Relaxed structures: P4/nmm PbClF(001) on Pn-3m Cu2O(110)

3 cells of PbClF(001) on 2 of Cu2O(110), with [100] along [001]; the film is strained by +3.7% and −2.2% in the plane and −0.7% along its normal. The learned potential PET-MAD placed the film on the substrate, for up to three pairs of terminations. DFT then relaxed up to 6 Å on each side of the interface, with the rest of the substrate held and the rest of the film rigid, and the same atoms of each slab alone.

The interface (18 Cl, 64 Cu, 18 F, 32 O and 18 Pb atoms), relaxed in r2SCAN+rVV10:
150
Lattice="4.2398 0 0 0 11.9919 0 0 0 57.6" pbc="T T F"
Cu 1.817 3.002 6.894
Cu 1.817 8.998 6.894
O 0.049 3.002 7.547
O 0.049 8.998 7.547
O 2.245 0.005 7.576
O 2.245 6.001 7.576
Cu 3.363 1.411 7.705
Cu 3.365 4.595 7.709
Cu 3.363 7.407 7.705
Cu 3.365 10.591 7.709
Cu 1.143 0.005 9.023
Cu 1.143 6.001 9.023
Cu 0.923 2.997 9.21
Cu 0.923 8.993 9.21
O 0.05 0.005 10.523
O 0.05 6.001 10.523
Cu 3.24 1.518 10.566
O 2.153 3.004 10.589
Cu 3.244 4.486 10.56
Cu 3.24 7.514 10.566
O 2.153 9 10.589
Cu 3.244 10.482 10.56
Cu 1.06 0 12.045
Cu 1.06 2.998 12.045
Cu 1.06 5.996 12.045
Cu 1.06 8.994 12.045
O 2.12 0 13.544
Cu 3.18 1.499 13.544
O 0 2.998 13.544
Cu 3.18 4.497 13.544
O 2.12 5.996 13.544
Cu 3.18 7.495 13.544
O 0 8.994 13.544
Cu 3.18 10.493 13.544
Cu 1.06 0 15.043
Cu 1.06 2.998 15.043
Cu 1.06 5.996 15.043
Cu 1.06 8.994 15.043
O 0 0 16.542
Cu 3.18 1.499 16.542
O 2.12 2.998 16.542
Cu 3.18 4.497 16.542
O 0 5.996 16.542
Cu 3.18 7.495 16.542
O 2.12 8.994 16.542
Cu 3.18 10.493 16.542
Cu 1.06 0 18.041
Cu 1.06 2.998 18.041
Cu 1.06 5.996 18.041
Cu 1.06 8.994 18.041
O 2.12 0 19.54
Cu 3.18 1.499 19.54
O 0 2.998 19.54
Cu 3.18 4.497 19.54
O 2.12 5.996 19.54
Cu 3.18 7.495 19.54
O 0 8.994 19.54
Cu 3.18 10.493 19.54
Cu 1.06 0 21.039
Cu 1.06 2.998 21.039
Cu 1.06 5.996 21.039
Cu 1.06 8.994 21.039
O 0 0 22.538
Cu 3.18 1.499 22.538
O 2.12 2.998 22.538
Cu 3.18 4.497 22.538
O 0 5.996 22.538
Cu 3.18 7.495 22.538
O 2.12 8.994 22.538
Cu 3.18 10.493 22.538
Cu 1.06 0 24.037
Cu 1.06 2.998 24.037
Cu 1.06 5.996 24.037
Cu 1.06 8.994 24.037
Cu 3.18 1.496 25.508
O 4.229 3.003 25.518
Cu 3.178 4.508 25.512
O 2.119 6.011 25.529
Cu 3.205 7.497 25.529
Cu 3.208 10.493 25.526
O 2.126 11.982 25.524
O 0.035 8.994 25.553
Cu 0.987 0.049 26.974
Cu 1.036 3.005 27.034
Cu 0.989 5.951 26.986
Cu 1.078 8.998 27.081
Cu 3.2 7.547 28.295
Cu 3.192 10.456 28.297
Cu 3.077 1.535 28.417
Cu 3.077 4.48 28.424
O 4.171 0.042 28.501
O 2.024 3.006 28.543
O 4.176 5.968 28.517
O 2.123 8.999 28.572
Cu 1.412 6.297 29.589
Cu 1.413 11.748 29.577
Cl 2.529 6.992 31.332
Cl 2.53 11.099 31.335
Cl 2.563 3.054 31.509
Pb 0.418 1.113 32.337
Pb 0.417 4.993 32.339
Pb 0.5 9.047 32.341
F 2.531 9.046 33.724
F 2.529 1.019 33.842
F 2.526 5.085 33.846
F 0.408 7.099 33.782
F 0.406 10.997 33.779
F 0.425 3.049 33.877
Pb 2.536 3.052 35.282
Pb 2.545 7.045 35.285
Pb 2.545 11.052 35.282
Cl 0.415 1.054 36.309
Cl 0.415 5.051 36.309
Cl 0.415 9.048 36.309
Cl 2.534 3.052 38.441
Cl 2.534 7.05 38.441
Cl 2.534 11.047 38.441
Pb 0.414 1.054 39.474
Pb 0.414 5.051 39.474
Pb 0.414 9.048 39.474
F 2.533 1.054 40.938
F 2.533 5.051 40.938
F 2.533 9.048 40.938
F 0.413 3.053 40.957
F 0.413 7.051 40.957
F 0.413 11.048 40.957
Pb 2.535 3.052 42.42
Pb 2.535 7.049 42.42
Pb 2.535 11.047 42.42
Cl 0.415 1.054 43.451
Cl 0.415 5.051 43.451
Cl 0.415 9.048 43.451
Cl 2.534 3.052 45.584
Cl 2.534 7.05 45.584
Cl 2.534 11.047 45.584
Pb 0.415 1.055 46.635
Pb 0.415 5.052 46.635
Pb 0.415 9.049 46.635
F 2.537 1.056 48.099
F 0.42 3.055 48.117
F 2.537 5.053 48.099
F 0.42 7.052 48.117
F 2.537 9.051 48.099
F 0.42 11.05 48.117
Pb 2.526 3.047 49.593
Pb 2.526 7.044 49.593
Pb 2.526 11.041 49.593
Cl 0.418 1.063 50.658
Cl 0.418 5.061 50.658
Cl 0.418 9.058 50.658

The strained slab of P4/nmm PbClF(001) alone (18 Cl, 18 F and 18 Pb atoms), relaxed in r2SCAN+rVV10:
54
Lattice="4.2398 0 0 0 11.9919 0 0 0 33.6" pbc="T T F"
Cl 2.582 3.055 7.129
Cl 2.583 7.052 7.128
Cl 2.582 11.05 7.131
Pb 0.352 1.051 8.193
Pb 0.344 5.047 8.19
Pb 0.345 9.045 8.192
F 2.557 1.054 9.655
F 0.415 3.053 9.667
F 2.561 5.05 9.654
F 0.417 7.05 9.666
F 2.56 9.047 9.656
F 0.415 11.048 9.669
Pb 2.529 3.052 11.13
Pb 2.529 7.048 11.129
Pb 2.529 11.047 11.13
Cl 0.421 1.053 12.169
Cl 0.421 5.051 12.169
Cl 0.421 9.048 12.169
Cl 2.54 3.052 14.302
Cl 2.54 7.049 14.302
Cl 2.54 11.046 14.302
Pb 0.42 1.053 15.334
Pb 0.42 5.051 15.334
Pb 0.42 9.048 15.334
F 2.539 1.053 16.798
F 0.419 3.053 16.817
F 2.539 5.051 16.798
F 0.419 7.05 16.817
F 2.539 9.048 16.798
F 0.419 11.047 16.817
Pb 2.541 3.052 18.28
Pb 2.541 7.049 18.28
Pb 2.541 11.046 18.28
Cl 0.421 1.053 19.311
Cl 0.421 5.051 19.311
Cl 0.421 9.048 19.311
Cl 2.54 3.052 21.444
Cl 2.54 7.049 21.444
Cl 2.54 11.046 21.444
Pb 0.421 1.054 22.495
Pb 0.421 5.051 22.495
Pb 0.421 9.049 22.495
F 2.543 1.056 23.959
F 0.426 3.054 23.977
F 2.543 5.053 23.959
F 0.426 7.052 23.977
F 2.543 9.05 23.959
F 0.426 11.049 23.977
Pb 2.532 3.046 25.453
Pb 2.532 7.044 25.453
Pb 2.532 11.041 25.453
Cl 0.424 1.063 26.518
Cl 0.424 5.06 26.518
Cl 0.424 9.057 26.518
